Relaxed surfaces of Cu2CdSnTe4 (I-4)

Miller indices refer to the conventional cell with roughly a = 6.2 Å, c = 12.5 Å. A slab's termination, or an adsorbate's site, needn't be the most stable one. Unless it was free, the lattice is the bulk crystal's, which may come from another functional.

A (110) slab (2 Cd, 4 Cu, 2 Sn and 8 Te atoms), relaxed in RPBE with the first 8 atoms held:
16
Lattice="7.8173 0 0 -2.6156 7.3668 0 0 0 21.4465" pbc="T T F"
Te -1.45 6.349 5.969
Te 3.782 3.088 6.065
Cd 3.587 0.4 6.567
Cu 6.095 3.892 6.686
Te 0.074 2.883 8.177
Sn 0 0 8.337
Cu 2.601 3.683 8.337
Te 2.51 6.333 8.497
Te 3.803 2.682 10.452
Cu 3.947 0.054 10.611
Cd -1.261 3.662 10.655
Te -1.201 6.59 10.716
Cu 7.458 0.359 12.241
Sn 2.573 3.86 12.776
Te 2.548 6.727 12.821
Te -0.077 2.764 13.114

A (110) slab (2 Cd, 4 Cu, 2 Sn and 8 Te atoms), relaxed in RPBE with the first 8 atoms held:
16
Lattice="7.8173 0 0 -2.6156 7.3668 0 0 0 21.4465" pbc="T T F"
Te -0.101 2.76 5.881
Te 2.53 6.696 6.132
Sn 2.545 3.839 6.215
Cu 7.434 0.345 6.703
Te -1.214 6.573 8.212
Cu 3.909 0 8.355
Cd -1.308 3.683 8.355
Te 3.818 2.628 8.497
Te 2.529 6.241 10.399
Sn 5.189 7.348 10.601
Te 0.152 2.867 10.735
Cu 2.723 3.614 10.792
Cu 6.18 3.854 12.244
Cd 3.633 0.325 12.343
Te 3.922 2.982 12.988
Te -1.434 6.325 12.954

A (110) slab with O2H added as an adsorbate (2 Cd, 4 Cu, 1 H, 2 O, 2 Sn and 8 Te atoms), relaxed in RPBE with the first 8 atoms held:
19
Lattice="7.8173 0 0 -2.6156 7.3668 0 0 0 21.4465" pbc="T T F"
Te -1.45 6.349 5.969
Te 3.782 3.088 6.065
Cd 3.587 0.4 6.567
Cu 6.095 3.892 6.686
Te 0.074 2.883 8.177
Sn 0 0 8.337
Cu 2.601 3.683 8.337
Te 2.51 6.333 8.497
Te 3.799 2.631 10.424
Cd 6.529 3.611 10.692
Te -1.191 6.555 10.705
Cu 1.37 7.346 10.69
Cu 7.463 0.254 12.249
Sn 2.451 3.794 12.679
Te 2.553 6.638 12.896
Te -0.123 2.67 13.129
O 3.306 3.034 14.41
O 4.587 3.735 14.635
H 4.353 4.273 15.416

A (110) slab with O2H added as an adsorbate (2 Cd, 4 Cu, 1 H, 2 O, 2 Sn and 8 Te atoms), relaxed in RPBE with the first 8 atoms held:
19
Lattice="7.8173 0 0 -2.6156 7.3668 0 0 0 21.4465" pbc="T T F"
Te -1.45 6.349 5.969
Te 3.782 3.088 6.065
Cd 3.587 0.4 6.567
Cu 6.095 3.892 6.686
Te 0.074 2.883 8.177
Sn 0 0 8.337
Cu 2.601 3.683 8.337
Te 2.51 6.333 8.497
Te 3.793 2.648 10.434
Cd 6.535 3.607 10.688
Te -1.184 6.555 10.702
Cu 1.373 7.36 10.684
Cu 7.468 0.238 12.251
Sn 2.496 3.838 12.726
Te 2.541 6.679 12.901
Te -0.09 2.662 13.12
O 3.452 3.098 14.408
H 5.267 3.625 14.702
O 4.427 4.105 14.861
